Relaxed structures: Fm-3m KCl(100) on Pm-3m CsPbF3(100)

5 cells of KCl(100) on 4 of CsPbF3(100), with [031] along [010]; the film is strained by −2.7% and −2.7% in the plane and +0.7% along its normal. The learned potential PET-MAD placed the film on the substrate, for up to three pairs of terminations. DFT then relaxed up to 6 Å on each side of the interface, with the rest of the substrate held and the rest of the film rigid, and the same atoms of each slab alone.

The interface (30 Cl, 16 Cs, 48 F, 30 K and 16 Pb atoms), relaxed in r2SCAN+rVV10:
140
Lattice="9.603 0 0 0 9.603 0 0 0 50.4" pbc="T T F"
Pb 2.391 2.399 7.677
Pb 7.192 2.399 7.677
Pb 2.391 7.2 7.677
Pb 7.192 7.2 7.677
F 2.389 0.002 8.086
F 7.191 0.002 8.086
F 4.801 2.4 8.087
F 9.602 2.4 8.087
F 2.389 4.804 8.086
F 7.191 4.804 8.086
F 4.801 7.201 8.087
F 9.602 7.201 8.087
F 2.397 2.399 9.885
F 7.199 2.399 9.885
F 2.397 7.201 9.885
F 7.199 7.201 9.885
Cs 4.796 -0.001 10.025
Cs 9.597 -0.001 10.025
Cs 4.796 4.801 10.025
Cs 9.597 4.801 10.025
F 2.401 0 12.375
F 7.202 0 12.375
F 0 2.401 12.375
Pb 2.401 2.401 12.375
F 4.801 2.401 12.375
Pb 7.202 2.401 12.375
F 2.401 4.801 12.375
F 7.202 4.801 12.375
F 0 7.202 12.375
Pb 2.401 7.202 12.375
F 4.801 7.202 12.375
Pb 7.202 7.202 12.375
Cs 0 0 14.776
Cs 4.801 0 14.776
F 2.401 2.401 14.776
F 7.202 2.401 14.776
Cs 0 4.801 14.776
Cs 4.801 4.801 14.776
F 2.401 7.202 14.776
F 7.202 7.202 14.776
F 2.401 0 17.177
F 7.202 0 17.177
F 0 2.401 17.177
Pb 2.401 2.401 17.177
F 4.801 2.401 17.177
Pb 7.202 2.401 17.177
F 2.401 4.801 17.177
F 7.202 4.801 17.177
F 0 7.202 17.177
Pb 2.401 7.202 17.177
F 4.801 7.202 17.177
Pb 7.202 7.202 17.177
Cs 0 0 19.578
Cs 4.801 0 19.578
F 2.401 2.401 19.578
F 7.202 2.401 19.578
Cs 0 4.801 19.578
Cs 4.801 4.801 19.578
F 2.401 7.202 19.578
F 7.202 7.202 19.578
F 4.953 2.325 21.483
F 2.275 0.176 21.586
F 7.215 9.495 21.591
F 4.785 7.192 21.695
F 0.17 2.562 21.826
F 7.108 4.676 21.846
F 2.383 4.977 21.782
Pb 2.478 2.425 21.943
Pb 2.409 7.29 21.928
Pb 7.177 2.356 21.978
F 9.593 7.063 21.977
Pb 7.179 7.198 21.96
Cs 4.649 0.003 23.833
Cs 4.838 4.944 23.905
Cs 9.5 9.559 23.891
Cs 0.386 4.756 23.999
F 6.149 2.447 24.232
F 2.093 1.718 24.283
F 2.749 6.89 24.322
F 7.043 7.984 24.287
K 5.557 2.79 26.826
K 1.746 1.112 26.874
Cl 8.473 1.943 26.892
Cl 2.559 4.005 26.92
K 3.419 6.85 26.889
K 7.284 8.578 26.853
Cl 6.352 5.69 27.012
Cl 0.544 7.741 26.952
Cl 4.501 0.018 27.192
K 9.233 4.854 27.404
Cl 1.622 1.024 30.116
K 8.337 1.906 30.105
Cl 5.48 2.897 30.101
K 2.612 3.879 30.111
Cl 3.491 6.765 30.133
K 0.64 7.758 30.128
Cl 7.36 8.643 30.118
K 4.491 0.028 30.215
K 6.357 5.789 30.15
Cl 9.288 4.83 30.306
Cl 4.485 0.033 33.294
K 1.604 0.993 33.294
Cl 8.326 1.953 33.294
K 5.445 2.913 33.294
Cl 2.564 3.874 33.294
K 9.287 4.834 33.294
Cl 6.406 5.794 33.294
K 3.525 6.755 33.294
Cl 0.644 7.715 33.294
K 7.366 8.675 33.294
K 4.485 0.033 36.436
Cl 1.604 0.993 36.436
K 8.326 1.953 36.436
Cl 5.445 2.913 36.436
K 2.564 3.874 36.436
Cl 9.287 4.834 36.436
K 6.406 5.794 36.436
Cl 3.525 6.755 36.436
K 0.644 7.715 36.436
Cl 7.366 8.675 36.436
Cl 4.492 0.035 39.578
K 1.614 0.996 39.576
Cl 8.334 1.955 39.578
K 5.455 2.917 39.576
Cl 2.572 3.876 39.578
K 9.296 4.837 39.576
Cl 6.413 5.797 39.578
K 3.535 6.758 39.576
Cl 0.651 7.717 39.578
K 7.376 8.678 39.576
K 4.489 0.032 42.69
Cl 1.607 0.993 42.716
K 8.33 1.953 42.69
Cl 5.448 2.913 42.716
K 2.568 3.873 42.69
Cl 9.29 4.834 42.716
K 6.409 5.794 42.69
Cl 3.528 6.754 42.716
K 0.648 7.715 42.69
Cl 7.369 8.675 42.716

The strained slab of Fm-3m KCl(100) alone (30 Cl and 30 K atoms), relaxed in r2SCAN+rVV10:
60
Lattice="9.603 0 0 0 9.603 0 0 0 28.8" pbc="T T F"
Cl 4.486 0.037 6.551
K 1.608 0.995 6.58
Cl 8.33 1.96 6.552
K 5.448 2.921 6.576
Cl 2.567 3.878 6.555
K 9.292 4.838 6.592
Cl 6.407 5.8 6.551
K 3.529 6.758 6.58
Cl 0.646 7.719 6.552
K 7.368 8.685 6.575
K 4.486 0.033 9.684
Cl 1.604 0.992 9.691
K 8.33 1.955 9.688
Cl 5.447 2.913 9.69
K 2.567 3.873 9.689
Cl 9.288 4.837 9.696
K 6.407 5.793 9.683
Cl 3.523 6.754 9.691
K 0.646 7.717 9.686
Cl 7.365 8.675 9.689
Cl 4.48 0.034 12.826
K 1.599 0.995 12.826
Cl 8.321 1.955 12.826
K 5.44 2.915 12.826
Cl 2.559 3.875 12.826
K 9.281 4.836 12.826
Cl 6.4 5.796 12.826
K 3.52 6.756 12.826
Cl 0.639 7.717 12.826
K 7.361 8.677 12.826
K 4.48 0.034 15.969
Cl 1.599 0.995 15.969
K 8.321 1.955 15.969
Cl 5.44 2.915 15.969
K 2.559 3.875 15.969
Cl 9.281 4.836 15.969
K 6.4 5.796 15.969
Cl 3.52 6.756 15.969
K 0.639 7.717 15.969
Cl 7.361 8.677 15.969
Cl 4.487 0.037 19.111
K 1.609 0.998 19.109
Cl 8.329 1.957 19.111
K 5.45 2.918 19.109
Cl 2.567 3.878 19.111
K 9.291 4.839 19.109
Cl 6.408 5.798 19.111
K 3.53 6.76 19.109
Cl 0.646 7.719 19.111
K 7.371 8.68 19.109
K 4.484 0.034 22.223
Cl 1.602 0.994 22.249
K 8.325 1.955 22.223
Cl 5.443 2.915 22.249
K 2.563 3.875 22.223
Cl 9.284 4.835 22.249
K 6.404 5.796 22.223
Cl 3.522 6.756 22.249
K 0.642 7.716 22.223
Cl 7.364 8.677 22.249

The interface (30 Cl, 16 Cs, 48 F, 30 K and 16 Pb atoms), relaxed in r2SCAN+rVV10:
140
Lattice="9.603 0 0 0 9.603 0 0 0 50.4" pbc="T T F"
F 2.376 2.401 7.433
F 7.177 2.401 7.433
F 2.376 7.202 7.433
F 7.177 7.202 7.433
Cs 0.022 0.003 7.596
Cs 4.823 0.003 7.596
Cs 0.022 4.804 7.596
Cs 4.823 4.804 7.596
F 2.346 0.023 9.624
F 7.148 0.023 9.624
F 0.057 2.371 9.618
F 4.858 2.371 9.618
F 2.346 4.824 9.624
F 7.148 4.824 9.624
F 0.057 7.172 9.618
F 4.858 7.172 9.618
Pb 2.434 2.416 9.732
Pb 7.235 2.416 9.732
Pb 2.434 7.218 9.732
Pb 7.235 7.218 9.732
Cs 0 0 12.272
Cs 4.801 0 12.272
F 2.401 2.401 12.272
F 7.202 2.401 12.272
Cs 0 4.801 12.272
Cs 4.801 4.801 12.272
F 2.401 7.202 12.272
F 7.202 7.202 12.272
F 2.401 0 14.673
F 7.202 0 14.673
F 0 2.401 14.673
Pb 2.401 2.401 14.673
F 4.801 2.401 14.673
Pb 7.202 2.401 14.673
F 2.401 4.801 14.673
F 7.202 4.801 14.673
F 0 7.202 14.673
Pb 2.401 7.202 14.673
F 4.801 7.202 14.673
Pb 7.202 7.202 14.673
Cs 0 0 17.074
Cs 4.801 0 17.074
F 2.401 2.401 17.074
F 7.202 2.401 17.074
Cs 0 4.801 17.074
Cs 4.801 4.801 17.074
F 2.401 7.202 17.074
F 7.202 7.202 17.074
F 2.401 0 19.475
F 7.202 0 19.475
F 0 2.401 19.475
Pb 2.401 2.401 19.475
F 4.801 2.401 19.475
Pb 7.202 2.401 19.475
F 2.401 4.801 19.475
F 7.202 4.801 19.475
F 0 7.202 19.475
Pb 2.401 7.202 19.475
F 4.801 7.202 19.475
Pb 7.202 7.202 19.475
Cs 4.781 9.584 21.727
Cs 4.84 4.81 21.846
Cs 0.015 9.596 21.832
F 7.327 2.598 21.947
Cs -0.001 4.794 21.931
F 2.329 7.204 21.943
F 2.186 2.429 21.972
F 7.224 7.034 21.95
F 2.465 0.055 23.622
F 4.811 2.339 23.639
F 4.724 7.269 23.622
F 7.129 9.588 23.638
F 2.483 4.876 23.722
F 9.527 7.228 23.773
Pb 2.481 7.169 24.136
F 0.025 2.079 24.155
Pb 2.39 2.296 24.17
Pb 7.117 2.365 24.167
F 7.215 4.793 24.202
Pb 7.231 7.271 24.164
K 9.29 1.415 26.997
K 7.326 5.189 27.084
Cl 2.534 0.473 27.241
Cl 4.408 6.254 27.228
K 5.371 9.094 27.224
Cl 6.353 2.337 27.344
Cl 0.631 4.296 27.27
Cl 8.243 8.141 27.274
K 3.51 3.397 27.386
K 1.485 7.188 27.475
Cl 9.239 1.39 30.331
Cl 7.31 5.25 30.342
K 2.503 0.463 30.396
K 6.377 2.365 30.426
Cl 3.482 3.341 30.443
K 0.573 4.267 30.389
K 4.446 6.221 30.39
K 8.249 8.134 30.395
Cl 5.373 9.101 30.386
Cl 1.545 7.167 30.479
Cl 2.505 0.448 33.537
K 9.227 1.408 33.537
Cl 6.346 2.368 33.537
K 3.465 3.329 33.537
Cl 0.585 4.289 33.537
K 7.307 5.249 33.537
Cl 4.426 6.21 33.537
K 1.545 7.17 33.537
Cl 8.267 8.13 33.537
K 5.386 9.09 33.537
K 2.505 0.448 36.68
Cl 9.227 1.408 36.68
K 6.346 2.368 36.68
Cl 3.465 3.329 36.68
K 0.585 4.289 36.68
Cl 7.307 5.249 36.68
K 4.426 6.21 36.68
Cl 1.545 7.17 36.68
K 8.267 8.13 36.68
Cl 5.386 9.09 36.68
Cl 2.513 0.45 39.821
K 9.237 1.411 39.82
Cl 6.354 2.371 39.821
K 3.475 3.332 39.82
Cl 0.592 4.291 39.821
K 7.316 5.253 39.82
Cl 4.433 6.212 39.821
K 1.555 7.173 39.82
Cl 8.274 8.133 39.821
K 5.396 9.094 39.82
K 2.509 0.448 42.934
K 6.35 2.368 42.934
K 0.588 4.289 42.934
K 4.43 6.209 42.934
K 8.271 8.13 42.934
Cl 9.23 1.408 42.96
Cl 3.468 3.328 42.96
Cl 7.309 5.249 42.96
Cl 1.548 7.17 42.96
Cl 5.389 9.09 42.96
